Relaxed structures: P63/mmc Ti(0001) on P-31m CaSb2O6(11-20)

6 cells of Ti(0001) on 1 of CaSb2O6(11-20), with [1-100] along [0001]; the film is strained by +3.5% and −1.7% in the plane and −0.8% along its normal. The learned potential PET-MAD placed the film on the substrate, for up to three pairs of terminations. DFT then relaxed up to 6 Å on each side of the interface, with the rest of the substrate held and the rest of the film rigid, and the same atoms of each slab alone.

The interface (Ca7O42Sb14Ti30), relaxed in r2SCAN+rVV10:
93
Lattice="4.9894 0 0 0 9.0983 0 0 0 43.2" pbc="T T F"
O 1.405 1.649 7.306
O 1.406 7.446 7.303
O 1.211 4.548 7.536
Sb 2.191 3.011 8.291
Sb 2.193 6.086 8.29
Ca 0.143 9.097 8.265
O 3.436 4.547 8.751
O 3.523 1.754 9.212
O 3.524 7.341 9.212
O 1.326 2.902 10.054
O 1.325 6.196 10.052
O 1.399 0 10.23
Sb 2.5 1.523 10.91
Ca 4.902 4.549 10.915
Sb 2.499 7.574 10.909
O 3.602 9.097 11.581
O 3.588 2.873 11.889
O 3.586 6.223 11.888
O 1.403 1.674 12.582
O 1.403 7.425 12.582
O 1.403 4.549 12.854
Ca 0 0 13.548
Sb 2.495 3.033 13.548
Sb 2.495 6.065 13.548
O 3.586 4.549 14.242
O 3.586 1.674 14.514
O 3.586 7.425 14.514
O 1.403 2.876 15.208
O 1.403 6.223 15.208
O 1.403 0 15.48
Sb 2.495 1.516 16.174
Ca 0 4.549 16.174
Sb 2.495 7.582 16.174
O 3.586 0 16.868
O 3.586 2.876 17.14
O 3.586 6.223 17.14
O 1.403 1.674 17.834
O 1.403 7.425 17.834
O 1.403 4.549 18.107
Ca 0 0 18.801
Sb 2.495 3.033 18.801
Sb 2.495 6.065 18.801
O 3.586 4.549 19.495
O 3.549 1.654 19.778
O 3.549 7.445 19.779
O 1.386 2.901 20.454
O 1.387 6.199 20.454
O 1.313 0.001 20.841
Sb 2.457 1.559 21.439
Sb 2.457 7.54 21.439
Ca 0.003 4.55 21.501
O 3.484 0.001 22.109
O 3.615 2.819 22.446
O 3.617 6.282 22.447
O 1.376 1.759 23.083
O 1.376 7.343 23.083
O 1.454 4.552 23.414
Ca 0.113 0.001 23.566
Sb 2.532 3.014 24.205
Sb 2.534 6.091 24.207
O 0.34 3.008 25.746
O 0.339 6.108 25.746
O 0.254 0.009 25.793
Ti 1.127 1.519 26.749
Ti 1.055 4.558 26.736
Ti 1.127 7.596 26.748
Ti 3.666 2.996 26.782
Ti 3.665 6.12 26.783
Ti 3.674 0.009 26.96
Ti 4.385 4.557 29.028
Ti 1.839 0.009 29.083
Ti 4.421 1.572 29.087
Ti 1.896 3.028 29.063
Ti 1.896 6.088 29.062
Ti 4.422 7.544 29.087
Ti 1.189 1.515 31.356
Ti 3.684 3.032 31.356
Ti 1.189 4.548 31.356
Ti 3.684 6.064 31.356
Ti 1.189 7.581 31.356
Ti 3.684 9.097 31.356
Ti 4.417 1.511 33.694
Ti 1.922 3.027 33.694
Ti 4.417 4.544 33.694
Ti 1.922 6.06 33.694
Ti 4.417 7.576 33.694
Ti 1.922 9.093 33.694
Ti 1.16 1.512 35.851
Ti 3.655 3.028 35.851
Ti 1.16 4.544 35.851
Ti 3.655 6.061 35.851
Ti 1.16 7.577 35.851
Ti 3.655 9.093 35.851

The strained slab of P63/mmc Ti(0001) alone (Ti30), relaxed in r2SCAN+rVV10:
30
Lattice="4.9894 0 0 0 9.0983 0 0 0 22.4" pbc="T T F"
Ti 1.103 1.511 6.731
Ti 3.601 3.026 6.729
Ti 1.103 4.543 6.735
Ti 3.601 6.06 6.735
Ti 1.102 7.578 6.729
Ti 3.601 9.093 6.734
Ti 4.326 1.512 8.869
Ti 1.831 3.025 8.868
Ti 4.322 4.541 8.869
Ti 1.829 6.063 8.867
Ti 4.326 7.577 8.87
Ti 1.83 9.092 8.867
Ti 1.117 1.511 11.201
Ti 3.611 3.028 11.201
Ti 1.117 4.544 11.201
Ti 3.611 6.06 11.201
Ti 1.117 7.577 11.201
Ti 3.611 9.093 11.201
Ti 4.345 1.507 13.539
Ti 1.85 3.023 13.539
Ti 4.345 4.54 13.539
Ti 1.85 6.056 13.539
Ti 4.345 7.573 13.539
Ti 1.85 9.089 13.539
Ti 1.087 1.508 15.696
Ti 3.582 3.024 15.696
Ti 1.087 4.54 15.696
Ti 3.582 6.057 15.696
Ti 1.087 7.573 15.696
Ti 3.582 9.09 15.696
